Relaxed structures: P63mc PbI2(0001) [4H polytype] on Pa-3 FeS2(100)

5 cells of PbI2(0001) on 3 of FeS2(100), with [1-100] along [011]; the film is strained by +0.1% and −3.7% in the plane and +1.9% along its normal. The learned potential PET-MAD placed the film on the substrate, for up to three pairs of terminations. DFT then relaxed up to 6 Å on each side of the interface, with the rest of the substrate held and the rest of the film rigid, and the same atoms of each slab alone.

The interface (54 Fe, 40 I, 20 Pb and 108 S atoms), relaxed in r2SCAN+rVV10:
222
Lattice="5.3892 5.3892 0 -10.7784 5.3892 0 0 0 64.8" pbc="T T F"
S -0.646 2.061 6.821
S -7.442 4.755 6.824
S -2.053 4.755 6.824
S 3.337 4.755 6.824
S -6.035 7.45 6.821
S -0.646 7.45 6.821
Fe -0.049 0.066 7.541
Fe -2.644 2.758 7.541
Fe 2.745 2.758 7.541
Fe -5.438 5.455 7.541
Fe -0.049 5.455 7.541
Fe -2.644 8.147 7.541
S -4.759 3.357 7.958
S 0.63 3.357 7.958
S -8.715 6.05 7.96
S -3.325 6.05 7.96
S 2.064 6.05 7.96
S -4.759 8.746 7.958
S -0.619 0.629 9.492
S -2.073 3.322 9.493
S 3.316 3.322 9.493
S -6.009 6.018 9.492
S -0.619 6.018 9.492
S -2.073 8.711 9.493
Fe -0.005 2.689 10.104
Fe -8.074 5.382 10.105
Fe -2.685 5.382 10.105
Fe 2.704 5.382 10.105
Fe -5.394 8.078 10.104
Fe -0.005 8.078 10.104
S -3.321 2.064 10.72
S -4.76 4.759 10.72
S 0.629 4.759 10.72
S -8.711 7.453 10.72
S -3.321 7.453 10.72
S -4.76 10.148 10.72
S -0.619 2.075 12.164
S -7.465 4.77 12.164
S -2.076 4.77 12.164
S 3.314 4.77 12.164
S -6.008 7.465 12.164
S -0.619 7.465 12.164
Fe 0 0 12.783
Fe -2.695 2.695 12.783
Fe 2.695 2.695 12.783
Fe -5.389 5.389 12.783
Fe 0 5.389 12.783
Fe -2.695 8.084 12.783
S -4.77 3.314 13.402
S 0.619 3.314 13.402
S -8.703 6.008 13.402
S -3.314 6.008 13.402
S 2.075 6.008 13.402
S -4.77 8.703 13.402
S -0.619 0.619 14.859
S -2.075 3.314 14.859
S 3.314 3.314 14.859
S -6.008 6.008 14.859
S -0.619 6.008 14.859
S -2.075 8.703 14.859
Fe -5.389 2.695 15.478
Fe 0 2.695 15.478
Fe -8.084 5.389 15.478
Fe -2.695 5.389 15.478
Fe 2.695 5.389 15.478
Fe -5.389 8.084 15.478
S -3.314 2.075 16.097
S 2.075 2.075 16.097
S -4.77 4.77 16.097
S 0.619 4.77 16.097
S -3.314 7.465 16.097
S -4.77 10.159 16.097
S -0.619 2.075 17.553
S -7.465 4.77 17.553
S -2.076 4.77 17.553
S 3.314 4.77 17.553
S -6.008 7.465 17.553
S -0.619 7.465 17.553
Fe 0 0 18.172
Fe -2.695 2.695 18.172
Fe 2.695 2.695 18.172
Fe -5.389 5.389 18.172
Fe 0 5.389 18.172
Fe -2.695 8.084 18.172
S -4.77 3.314 18.791
S 0.619 3.314 18.791
S -8.703 6.008 18.791
S -3.314 6.008 18.791
S 2.075 6.008 18.791
S -4.77 8.703 18.791
S -0.619 0.619 20.248
S -2.075 3.314 20.248
S 3.314 3.314 20.248
S -6.008 6.008 20.248
S -0.619 6.008 20.248
S -2.075 8.703 20.248
Fe -5.389 2.695 20.867
Fe 0 2.695 20.867
Fe -8.084 5.389 20.867
Fe -2.695 5.389 20.867
Fe 2.695 5.389 20.867
Fe -5.389 8.084 20.867
S -3.314 2.075 21.486
S 2.075 2.075 21.486
S -4.77 4.77 21.486
S 0.619 4.77 21.486
S -3.314 7.465 21.486
S -4.77 10.159 21.486
S -0.619 2.075 22.943
S -7.465 4.77 22.943
S -2.076 4.77 22.943
S 3.314 4.77 22.943
S -6.008 7.465 22.943
S -0.619 7.465 22.943
Fe 0 0 23.562
Fe -2.695 2.695 23.562
Fe 2.695 2.695 23.562
Fe -5.389 5.389 23.562
Fe 0 5.389 23.562
Fe -2.695 8.084 23.562
S -4.77 3.314 24.181
S 0.619 3.314 24.181
S -8.703 6.008 24.181
S -3.314 6.008 24.181
S 2.075 6.008 24.181
S -4.77 8.703 24.181
S -0.625 0.621 25.631
S -2.07 3.318 25.629
S -6.016 6.011 25.63
S -0.625 6.01 25.629
S -7.458 8.704 25.631
S -2.071 8.705 25.631
Fe 0.001 2.692 26.256
Fe -8.087 5.385 26.256
Fe -2.696 5.389 26.258
Fe 2.694 5.385 26.255
Fe -5.386 8.081 26.259
Fe 0 8.079 26.253
S -3.318 2.066 26.865
S -4.767 4.761 26.865
S 0.623 4.76 26.868
S -8.706 7.455 26.87
S -3.316 7.459 26.878
S -4.768 10.15 26.872
S -0.625 2.043 28.383
S -7.458 4.736 28.382
S -2.07 4.735 28.388
S 3.323 4.737 28.389
S -6.016 7.433 28.386
S -0.629 7.431 28.381
Fe -2.736 2.636 28.842
Fe -5.35 5.328 28.841
Fe 0.042 5.329 28.846
Fe -8.124 8.022 28.851
Fe -2.733 8.025 28.866
Fe -5.349 10.722 28.855
S -4.755 3.347 29.529
S 0.645 3.347 29.54
S -8.723 6.038 29.537
S -3.353 6.042 29.538
S 2.054 6.056 29.531
S -4.741 8.746 29.539
I -2.083 8.288 32.289
I -0.224 0.758 32.435
I -6.516 7.241 32.392
I -3.139 3.837 32.6
I 0.922 4.985 32.727
Pb -8.362 5.37 34.196
Pb -3.984 6.477 34.264
Pb 3.517 4.263 34.468
Pb 0.267 7.536 34.479
Pb -0.808 3.143 34.616
I -5.892 4.759 36.207
I -4.689 8.914 36.253
I 1.791 2.31 36.351
I -1.638 5.726 36.362
I 2.669 6.664 36.442
I -0.173 0.571 39.694
I -3.406 3.805 39.694
I 0.905 4.883 39.694
I -6.64 7.038 39.694
I -2.328 8.116 39.694
Pb 1.649 2.394 41.623
Pb -5.896 4.55 41.623
Pb -1.585 5.627 41.623
Pb 2.727 6.705 41.623
Pb -4.818 8.861 41.623
I -0.844 3.134 43.552
I 3.467 4.212 43.552
I -8.389 5.289 43.552
I -4.077 6.367 43.552
I 0.234 7.445 43.552
I -0.113 0.629 46.891
I -3.346 3.862 46.891
I 0.965 4.94 46.891
I -6.58 7.096 46.891
I -2.268 8.174 46.891
Pb -0.857 3.118 48.818
Pb 3.454 4.196 48.818
Pb -8.402 5.273 48.818
Pb -4.091 6.351 48.818
Pb 0.22 7.429 48.818
I 1.634 2.38 50.745
I -5.911 4.535 50.745
I -1.6 5.613 50.745
I 2.711 6.691 50.745
I -4.834 8.847 50.745
I -0.206 0.541 54.1
I -3.44 3.774 54.1
I 0.871 4.852 54.1
I -6.674 7.008 54.1
I -2.362 8.085 54.1
Pb 1.618 2.363 56.024
Pb -5.927 4.519 56.024
Pb -1.615 5.597 56.024
Pb 2.696 6.675 56.024
Pb -4.849 8.83 56.024
I -0.863 3.112 57.953
I 3.448 4.19 57.953
I -8.408 5.268 57.953
I -4.097 6.346 57.953
I 0.214 7.424 57.953

The strained slab of P63mc PbI2(0001) [4H polytype] alone (40 I and 20 Pb atoms), relaxed in r2SCAN+rVV10:
60
Lattice="5.3892 5.3892 0 -10.7784 5.3892 0 0 0 40.32" pbc="T T F"
I -0.061 0.69 7.433
I -3.287 3.925 7.434
I 1.023 5.003 7.432
I -6.522 7.157 7.436
I -2.216 8.233 7.43
Pb -0.796 3.179 9.362
Pb 3.511 4.253 9.362
Pb -8.349 5.33 9.362
Pb -4.031 6.409 9.365
Pb 0.277 7.489 9.36
I -2.627 1.351 11.286
I 1.685 2.426 11.287
I -5.861 4.583 11.287
I -1.545 5.663 11.288
I -4.786 8.893 11.289
I -0.161 0.584 14.631
I -3.394 3.818 14.631
I 0.917 4.896 14.631
I -6.628 7.051 14.631
I -2.316 8.129 14.631
Pb -2.65 1.329 16.56
Pb 1.661 2.407 16.56
Pb -5.884 4.562 16.56
Pb -1.572 5.64 16.56
Pb -4.806 8.874 16.56
I -0.832 3.147 18.489
I 3.479 4.224 18.489
I -8.377 5.302 18.489
I -4.065 6.38 18.489
I 0.246 7.458 18.489
I -0.1 0.642 21.828
I -3.334 3.875 21.828
I 0.977 4.953 21.828
I -6.568 7.109 21.828
I -2.256 8.187 21.828
Pb -0.845 3.131 23.755
Pb 3.466 4.208 23.755
Pb -8.39 5.286 23.755
Pb -4.079 6.364 23.755
Pb 0.232 7.442 23.755
I 1.646 2.393 25.682
I -5.899 4.548 25.682
I -1.588 5.626 25.682
I 2.724 6.704 25.682
I -4.821 8.86 25.682
I -0.194 0.553 29.037
I -3.428 3.787 29.037
I 0.883 4.865 29.037
I -6.662 7.021 29.037
I -2.35 8.098 29.037
Pb 1.63 2.376 30.961
Pb -5.915 4.532 30.961
Pb -1.603 5.61 30.961
Pb 2.708 6.688 30.961
Pb -4.837 8.843 30.961
I -0.851 3.125 32.89
I 3.46 4.203 32.89
I -8.396 5.281 32.89
I -4.085 6.359 32.89
I 0.227 7.436 32.89
